Relaxed surfaces of La2Sb2Te3Pb (P4/nmm)

Miller indices refer to the conventional cell with roughly a = 4.4 Å, c = 51.3 Å. A slab's termination, or an adsorbate's site, needn't be the most stable one. Unless it was free, the lattice is the bulk crystal's, which may come from another functional.

A (001) slab (8 La, 4 Pb, 8 Sb and 12 Te atoms), relaxed in RPBE:
32
Lattice="4.5212 0 0 0 4.5212 0 0 0 64.7839" pbc="T T F"
Te 1.13 1.13 7.661
Pb 3.391 3.391 8.148
Pb 1.13 1.13 10.944
Te 3.391 3.391 11.323
Te 1.13 1.13 14.254
La 3.391 3.391 15.126
Sb 3.391 1.13 17.818
Sb 1.13 3.391 17.818
La 1.13 1.13 20.538
Te 3.391 3.391 21.418
Te 1.13 1.13 23.936
La 3.391 3.391 24.816
Sb 3.391 1.13 27.535
Sb 1.13 3.391 27.535
La 1.13 1.13 30.253
Te 3.391 3.391 31.131
Te 1.13 1.13 33.653
La 3.391 3.391 34.53
Sb 3.391 1.13 37.249
Sb 1.13 3.391 37.249
La 1.13 1.13 39.968
Te 3.391 3.391 40.847
Te 1.13 1.13 43.366
La 3.391 3.391 44.246
Sb 3.391 1.13 46.966
Sb 1.13 3.391 46.966
La 1.13 1.13 49.658
Te 3.391 3.391 50.53
Te 1.13 1.13 53.461
Pb 3.391 3.391 53.84
Pb 1.13 1.13 56.636
Te 3.391 3.391 57.123

A (001) slab with O added as an adsorbate (16 La, 1 O, 8 Pb, 16 Sb and 24 Te atoms), relaxed in RPBE with the first 32 atoms held:
65
Lattice="4.5212 4.5212 0 -4.5212 4.5212 0 0 0 64.7839" pbc="T T F"
Te 1.13 1.13 6.411
Te 1.13 5.652 6.411
Pb -1.13 3.391 6.898
Pb 3.391 3.391 6.898
Pb 1.13 1.13 9.694
Pb 1.13 5.652 9.694
Te -1.13 3.391 10.073
Te 3.391 3.391 10.073
Te 1.13 1.13 13.004
Te 1.13 5.652 13.004
La -1.13 3.391 13.876
La 3.391 3.391 13.876
Sb -1.13 1.13 16.568
Sb -3.391 3.391 16.568
Sb 1.13 3.391 16.568
Sb -1.13 5.652 16.568
La 1.13 1.13 19.288
La 1.13 5.652 19.288
Te -1.13 3.391 20.168
Te 3.391 3.391 20.168
Te 1.13 1.13 22.686
Te 1.13 5.652 22.686
La -1.13 3.391 23.566
La 3.391 3.391 23.566
Sb -1.13 1.13 26.285
Sb -3.391 3.391 26.285
Sb 1.13 3.391 26.285
Sb -1.13 5.652 26.285
La 1.13 1.13 29.003
La 1.13 5.652 29.003
Te -1.13 3.391 29.881
Te 3.391 3.391 29.881
Te 1.127 1.134 32.412
Te 1.127 5.655 32.412
La -1.134 3.395 33.288
La 3.387 3.395 33.288
Sb -1.135 1.136 36.002
Sb -3.397 3.396 36.002
Sb 1.124 3.396 36.002
Sb -1.136 5.658 36.002
La 1.123 1.138 38.718
La 1.123 5.659 38.718
Te -1.138 3.399 39.594
Te 3.383 3.399 39.597
Te 1.12 1.141 42.126
Te 1.12 5.662 42.123
La -1.141 3.401 43
La 3.38 3.402 43.003
Sb -1.146 1.145 45.724
Sb -3.397 3.407 45.726
Sb 1.115 3.406 45.724
Sb -1.146 5.657 45.726
La 1.116 5.666 48.371
La 1.115 1.145 48.457
Te -1.145 3.406 49.271
Te 3.375 3.407 49.262
Te -3.374 5.635 51.974
Te 1.117 5.665 52.298
Pb -1.028 3.289 52.401
Pb 3.389 3.393 52.574
Pb 1.131 5.65 55.41
Pb 1.038 1.223 55.767
Te 3.368 3.413 55.848
Te -1.187 3.447 56.052
O -0.122 2.382 57.327

A (001) slab with O added as an adsorbate (16 La, 1 O, 8 Pb, 16 Sb and 24 Te atoms), relaxed in RPBE with the first 32 atoms held:
65
Lattice="4.5212 4.5212 0 -4.5212 4.5212 0 0 0 64.7839" pbc="T T F"
Te 1.13 1.13 6.411
Te 1.13 5.652 6.411
Pb -1.13 3.391 6.898
Pb 3.391 3.391 6.898
Pb 1.13 1.13 9.694
Pb 1.13 5.652 9.694
Te -1.13 3.391 10.073
Te 3.391 3.391 10.073
Te 1.13 1.13 13.004
Te 1.13 5.652 13.004
La -1.13 3.391 13.876
La 3.391 3.391 13.876
Sb -1.13 1.13 16.568
Sb -3.391 3.391 16.568
Sb 1.13 3.391 16.568
Sb -1.13 5.652 16.568
La 1.13 1.13 19.288
La 1.13 5.652 19.288
Te -1.13 3.391 20.168
Te 3.391 3.391 20.168
Te 1.13 1.13 22.686
Te 1.13 5.652 22.686
La -1.13 3.391 23.566
La 3.391 3.391 23.566
Sb -1.13 1.13 26.285
Sb -3.391 3.391 26.285
Sb 1.13 3.391 26.285
Sb -1.13 5.652 26.285
La 1.13 1.13 29.003
La 1.13 5.652 29.003
Te -1.13 3.391 29.881
Te 3.391 3.391 29.881
Te 1.129 1.13 32.41
Te 1.128 5.652 32.41
La -1.141 3.391 33.283
La 3.38 3.391 33.283
Sb -1.017 1.13 36.015
Sb 1.071 3.391 35.993
Sb -1.015 5.652 36.015
Sb 1.071 7.912 35.993
La -3.324 5.652 38.728
La 1.198 5.652 38.728
Te -1.072 3.391 39.602
Te -1.072 7.912 39.602
Te -3.335 5.652 42.128
Te 1.187 5.652 42.128
La -1.075 3.392 43.007
La -1.075 7.911 43.007
Sb -1.066 1.13 45.731
Sb -3.335 3.393 45.731
Sb 1.186 3.389 45.731
Sb -1.069 5.652 45.729
La -3.34 5.652 48.426
La 1.199 5.652 48.386
Te -1.073 3.407 49.323
Te -1.073 7.896 49.323
Te 0.54 5.652 52.134
Te 1.06 1.13 52.263
Pb -1.324 3.169 52.769
Pb 3.198 3.613 52.769
O 1.838 5.652 53.716
Pb -3.251 5.652 55.444
Te -0.86 3.47 55.981
Pb 1.416 5.652 56.002
Te -0.86 7.833 55.981

A (001) slab (16 La, 8 Pb, 16 Sb and 24 Te atoms), relaxed in RPBE with the first 32 atoms held:
64
Lattice="4.5212 4.5212 0 -4.5212 4.5212 0 0 0 64.7839" pbc="T T F"
Te 1.13 1.13 6.411
Te 1.13 5.652 6.411
Pb -1.13 3.391 6.898
Pb 3.391 3.391 6.898
Pb 1.13 1.13 9.694
Pb 1.13 5.652 9.694
Te -1.13 3.391 10.073
Te 3.391 3.391 10.073
Te 1.13 1.13 13.004
Te 1.13 5.652 13.004
La -1.13 3.391 13.876
La 3.391 3.391 13.876
Sb -1.13 1.13 16.568
Sb -3.391 3.391 16.568
Sb 1.13 3.391 16.568
Sb -1.13 5.652 16.568
La 1.13 1.13 19.288
La 1.13 5.652 19.288
Te -1.13 3.391 20.168
Te 3.391 3.391 20.168
Te 1.13 1.13 22.686
Te 1.13 5.652 22.686
La -1.13 3.391 23.566
La 3.391 3.391 23.566
Sb -1.13 1.13 26.285
Sb -3.391 3.391 26.285
Sb 1.13 3.391 26.285
Sb -1.13 5.652 26.285
La 1.13 1.13 29.003
La 1.13 5.652 29.003
Te -1.13 3.391 29.881
Te 3.391 3.391 29.881
Te 1.13 1.13 32.409
Te 1.13 5.652 32.409
La -1.14 3.391 33.281
La 3.381 3.391 33.281
Sb -1.016 1.13 36.011
Sb 1.075 3.391 35.99
Sb -1.016 5.652 36.011
Sb 1.075 7.912 35.99
La -3.32 5.652 38.723
La 1.201 5.652 38.723
Te -1.068 3.391 39.594
Te -1.068 7.912 39.594
Te -3.327 5.652 42.121
Te 1.194 5.652 42.121
La -1.061 3.391 43.002
La -1.061 7.912 43.002
Sb -1.122 1.13 45.726
Sb -3.293 3.391 45.723
Sb 1.229 3.391 45.723
Sb -1.123 5.652 45.726
La -3.345 5.652 48.416
La 1.175 5.652 48.414
Te -1.079 3.391 49.277
Te -1.079 7.912 49.277
Te -3.333 5.652 52.199
Te 1.193 5.652 52.201
Pb -1.069 3.393 52.598
Pb -1.069 7.91 52.598
Pb -3.335 5.652 55.378
Pb 1.19 5.652 55.381
Te -1.067 3.39 55.873
Te -1.067 7.913 55.873
